Relaxed structures: P-62m Pd2Si(0001) on P21/c XeF4(100)

2 cells of Pd2Si(0001) on 2 of XeF4(100), with [1-210] along [001]; the film is strained by +4.5% and +0.8% in the plane and −5.0% along its normal. The learned potential PET-MAD placed the film on the substrate, for up to three pairs of terminations. DFT then relaxed up to 6 Å on each side of the interface, with the rest of the substrate held and the rest of the film rigid, and the same atoms of each slab alone.

The interface (80 F, 48 Pd, 24 Si and 20 Xe atoms), relaxed in r2SCAN+rVV10:
172
Lattice="0 6.7595 0 -11.2927 0 0 0 0 48" pbc="T T F"
F -7.821 0.976 7.307
F -2.175 0.976 7.307
F -6.241 4.386 7.29
F -0.595 4.386 7.29
F -11.223 2.155 8.817
F -5.577 2.155 8.817
F -8.519 5.531 8.837
F -2.873 5.531 8.837
Xe -8.483 0.737 9.134
Xe -2.837 0.737 9.134
Xe -11.263 4.118 9.126
Xe -5.616 4.118 9.126
F -8.43 2.707 9.366
F -2.784 2.707 9.366
F -5.663 6.086 9.373
F -0.017 6.086 9.373
F -9.202 0.497 10.958
F -3.556 0.497 10.958
F -10.56 3.85 10.952
F -4.913 3.85 10.952
F -6.497 1.32 11.427
F -0.85 1.32 11.427
F -7.607 4.682 11.429
F -1.961 4.682 11.429
F -8.582 2.579 12.945
F -2.936 2.579 12.945
F -11.18 5.958 12.945
F -5.534 5.958 12.945
Xe -5.646 1.153 13.205
Xe 0 1.153 13.205
Xe -8.47 4.533 13.205
Xe -2.823 4.533 13.205
F -5.759 3.107 13.465
F -0.113 3.107 13.465
F -8.357 6.487 13.465
F -2.71 6.487 13.465
F -10.401 0.998 14.955
F -4.755 0.998 14.955
F -9.361 4.378 14.955
F -3.715 4.378 14.955
F -7.578 2.05 15.479
F -1.931 2.05 15.479
F -6.538 5.43 15.479
F -0.892 5.43 15.479
F -11.18 3.321 16.969
F -5.534 3.321 16.969
F -8.582 6.701 16.969
F -2.936 6.701 16.969
Xe -8.47 1.895 17.229
Xe -2.823 1.895 17.229
Xe -5.646 5.275 17.229
Xe 0 5.275 17.229
F -5.759 0.469 17.489
F -0.113 0.469 17.489
F -8.357 3.849 17.489
F -2.71 3.849 17.489
F -9.361 1.74 18.979
F -3.715 1.74 18.979
F -10.401 5.12 18.979
F -4.755 5.12 18.979
F -6.538 2.793 19.502
F -0.892 2.793 19.502
F -7.578 6.172 19.502
F -1.931 6.172 19.502
F -11.18 0.683 20.992
F -5.534 0.683 20.992
F -8.582 4.063 20.992
F -2.936 4.063 20.992
Xe -5.646 2.638 21.252
Xe 0 2.638 21.252
Xe -8.47 6.017 21.252
Xe -2.823 6.017 21.252
F -8.357 1.212 21.512
F -2.71 1.212 21.512
F -5.759 4.591 21.512
F -0.113 4.591 21.512
F -10.491 2.458 23.034
F -4.801 2.523 23.019
F -9.272 5.818 23.011
F -3.69 5.817 23.002
F -2.122 3.162 23.416
F -6.367 0.095 23.569
F -0.746 6.001 23.618
F -7.708 2.53 24.013
F -2.259 0.908 24.875
F -6.786 4.458 25.058
Xe -5.347 0.402 25.23
Xe -2.533 3.894 25.21
Xe -0.532 0.121 25.43
F -10.29 5.644 25.482
F -9.278 1.599 25.577
Xe -8.203 3.271 25.743
F -4.261 0.738 26.983
F -2.766 4.887 27.044
F -1.092 1.456 27.084
F -7.888 4.778 27.204
F -9.57 3.015 27.559
F -5.008 3.461 27.64
F -10.244 0.005 27.806
F -6.971 0.487 27.839
Pd -4.41 1.073 29.214
Pd -1.391 1.238 29.271
Pd -8.585 1.831 29.3
Si -4.872 3.571 29.261
Pd -10.197 4.414 29.274
Pd -7.106 4.569 29.297
Pd -2.885 5.056 29.283
Si -10.448 0.207 29.407
Si -6.683 0.247 29.442
Si -1.077 3.574 29.807
Si -2.93 0.168 30.772
Pd -6.302 2.324 30.852
Pd -3.101 2.834 30.913
Si -8.565 3.598 30.856
Pd -5.141 5.623 30.852
Pd -0.657 5.758 30.877
Pd -8.639 6.277 30.906
Pd -10.74 2.189 31.014
Pd -2.908 5.154 32.544
Pd -4.431 1.044 32.568
Pd -1.474 1.089 32.567
Pd -8.517 1.777 32.592
Si -1.067 3.551 32.644
Pd -10.08 4.464 32.568
Pd -7.077 4.483 32.568
Si -10.448 0.201 32.697
Si -6.68 0.172 32.662
Si -4.807 3.567 32.664
Si -2.919 0.163 34.236
Pd -10.795 2.285 34.235
Pd -6.341 2.272 34.235
Pd -2.942 2.851 34.236
Si -8.565 3.542 34.236
Pd -5.149 5.665 34.235
Pd -0.695 5.651 34.235
Pd -8.589 6.231 34.236
Si -10.456 0.177 35.895
Si -6.686 0.178 35.892
Pd -4.421 1.09 35.896
Pd -1.419 1.103 35.895
Pd -8.572 1.739 35.894
Si -4.809 3.557 35.895
Si -1.04 3.558 35.892
Pd -10.067 4.47 35.896
Pd -7.065 4.482 35.895
Pd -2.926 5.119 35.894
Si -2.92 0.154 37.544
Pd -10.802 2.297 37.513
Pd -6.335 2.297 37.506
Pd -2.932 2.84 37.517
Si -8.567 3.534 37.544
Pd -5.155 5.677 37.513
Pd -0.688 5.677 37.506
Pd -8.578 6.22 37.517
Pd -4.47 1.1 39.156
Pd -1.374 1.101 39.155
Pd -8.562 1.682 39.157
Pd -10.117 4.48 39.156
Pd -7.021 4.481 39.155
Pd -2.916 5.062 39.157
Si -10.442 0.164 39.352
Si -6.69 0.16 39.36
Si -4.796 3.544 39.352
Si -1.044 3.54 39.36
Pd -10.69 2.299 40.716
Pd -6.44 2.306 40.719
Pd -2.923 2.698 40.723
Pd -5.044 5.679 40.716
Pd -0.794 5.686 40.719
Pd -8.569 6.078 40.723
Si -2.92 0.173 40.807
Si -8.567 3.553 40.807

The slab of P21/c XeF4(100) alone (80 F and 20 Xe atoms), relaxed in r2SCAN+rVV10:
100
Lattice="0 6.7595 0 -11.2927 0 0 0 0 33.6" pbc="T T F"
F -7.821 0.976 6.88
F -2.175 0.976 6.88
F -6.241 4.386 6.864
F -0.595 4.386 6.864
F -11.223 2.155 8.39
F -5.577 2.155 8.39
F -8.519 5.531 8.41
F -2.873 5.531 8.41
Xe -8.483 0.737 8.708
Xe -2.837 0.737 8.708
Xe -11.263 4.118 8.699
Xe -5.616 4.118 8.699
F -8.43 2.707 8.939
F -2.784 2.707 8.939
F -5.663 6.086 8.946
F -0.017 6.086 8.946
F -9.202 0.497 10.532
F -3.556 0.497 10.532
F -10.56 3.85 10.525
F -4.913 3.85 10.525
F -6.497 1.32 11
F -0.85 1.32 11
F -7.607 4.682 11.002
F -1.961 4.682 11.002
F -8.582 2.579 12.519
F -2.936 2.579 12.519
F -11.18 5.958 12.519
F -5.534 5.958 12.519
Xe -5.646 1.153 12.779
Xe 0 1.153 12.779
Xe -8.47 4.533 12.779
Xe -2.823 4.533 12.779
F -5.759 3.107 13.039
F -0.113 3.107 13.039
F -8.357 6.487 13.039
F -2.71 6.487 13.039
F -10.401 0.998 14.529
F -4.755 0.998 14.529
F -9.361 4.378 14.529
F -3.715 4.378 14.529
F -7.578 2.05 15.052
F -1.931 2.05 15.052
F -6.538 5.43 15.052
F -0.892 5.43 15.052
F -11.18 3.321 16.542
F -5.534 3.321 16.542
F -8.582 6.701 16.542
F -2.936 6.701 16.542
Xe -8.47 1.895 16.802
Xe -2.823 1.895 16.802
Xe -5.646 5.275 16.802
Xe 0 5.275 16.802
F -5.759 0.469 17.062
F -0.113 0.469 17.062
F -8.357 3.849 17.062
F -2.71 3.849 17.062
F -9.361 1.74 18.552
F -3.715 1.74 18.552
F -10.401 5.12 18.552
F -4.755 5.12 18.552
F -6.538 2.793 19.076
F -0.892 2.793 19.076
F -7.578 6.172 19.076
F -1.931 6.172 19.076
F -11.18 0.683 20.566
F -5.534 0.683 20.566
F -8.582 4.063 20.566
F -2.936 4.063 20.566
Xe -5.646 2.638 20.826
Xe 0 2.638 20.826
Xe -8.47 6.017 20.826
Xe -2.823 6.017 20.826
F -8.357 1.212 21.086
F -2.71 1.212 21.086
F -5.759 4.591 21.086
F -0.113 4.591 21.086
F -10.423 2.461 22.574
F -4.775 2.459 22.573
F -9.34 5.84 22.574
F -3.694 5.841 22.574
F -7.633 3.319 23.141
F -1.986 3.319 23.138
F -6.48 6.704 23.131
F -0.839 6.707 23.135
F -8.517 1.181 24.733
F -2.87 1.182 24.727
F -11.248 4.564 24.72
F -5.601 4.563 24.72
Xe -8.458 3.142 24.918
Xe -2.812 3.143 24.914
Xe -5.654 6.523 24.907
Xe -0.009 6.525 24.909
F -5.707 1.716 25.155
F -0.062 1.717 25.154
F -8.402 5.094 25.159
F -2.759 5.096 25.154
F -9.263 2.979 26.677
F -3.617 2.982 26.674
F -10.504 6.353 26.671
F -4.855 6.352 26.668

The strained slab of P-62m Pd2Si(0001) alone (48 Pd and 24 Si atoms), relaxed in r2SCAN+rVV10:
72
Lattice="0 6.7595 0 -11.2927 0 0 0 0 25.6" pbc="T T F"
Pd -4.499 1.172 7.03
Pd -1.307 1.173 7.028
Pd -8.549 1.63 7.033
Pd -10.145 4.551 7.031
Pd -6.954 4.552 7.029
Pd -2.902 5.01 7.034
Si -10.436 0.196 7.36
Si -6.662 0.196 7.362
Si -4.79 3.576 7.362
Si -1.015 3.576 7.364
Si -2.902 0.176 8.509
Si -8.548 3.555 8.51
Pd -10.724 2.289 8.641
Pd -6.374 2.292 8.642
Pd -5.079 5.67 8.641
Pd -0.727 5.673 8.641
Pd -2.902 2.794 8.663
Pd -8.548 6.174 8.663
Pd -4.399 1.069 10.287
Pd -1.406 1.073 10.294
Pd -8.549 1.744 10.294
Pd -10.045 4.449 10.287
Pd -7.052 4.453 10.294
Pd -2.902 5.124 10.293
Si -10.431 0.17 10.392
Si -6.671 0.168 10.398
Si -4.784 3.549 10.392
Si -1.025 3.548 10.398
Si -2.899 0.147 11.976
Pd -10.776 2.269 11.975
Pd -6.322 2.256 11.975
Pd -2.923 2.835 11.976
Si -8.546 3.526 11.976
Pd -5.13 5.649 11.975
Pd -0.675 5.635 11.975
Pd -8.569 6.215 11.976
Si -10.437 0.161 13.635
Si -6.667 0.162 13.632
Pd -4.402 1.074 13.636
Pd -1.4 1.087 13.635
Pd -8.553 1.723 13.634
Si -4.79 3.541 13.635
Si -1.021 3.542 13.632
Pd -10.048 4.454 13.636
Pd -7.046 4.466 13.635
Pd -2.906 5.103 13.634
Pd -6.315 2.281 15.245
Pd -0.669 5.661 15.245
Si -2.901 0.138 15.284
Pd -10.783 2.281 15.253
Pd -2.913 2.824 15.256
Si -8.547 3.518 15.284
Pd -5.136 5.661 15.253
Pd -8.559 6.204 15.256
Pd -4.451 1.084 16.896
Pd -1.355 1.085 16.895
Pd -8.543 1.666 16.897
Pd -10.098 4.464 16.896
Pd -7.001 4.465 16.895
Pd -2.897 5.046 16.897
Si -10.423 0.148 17.092
Si -6.671 0.144 17.1
Si -4.777 3.528 17.092
Si -1.024 3.524 17.1
Si -2.901 0.157 18.547
Pd -10.671 2.283 18.456
Pd -6.421 2.29 18.459
Pd -2.904 2.682 18.463
Si -8.547 3.537 18.547
Pd -5.024 5.663 18.456
Pd -0.775 5.67 18.459
Pd -8.55 6.062 18.463
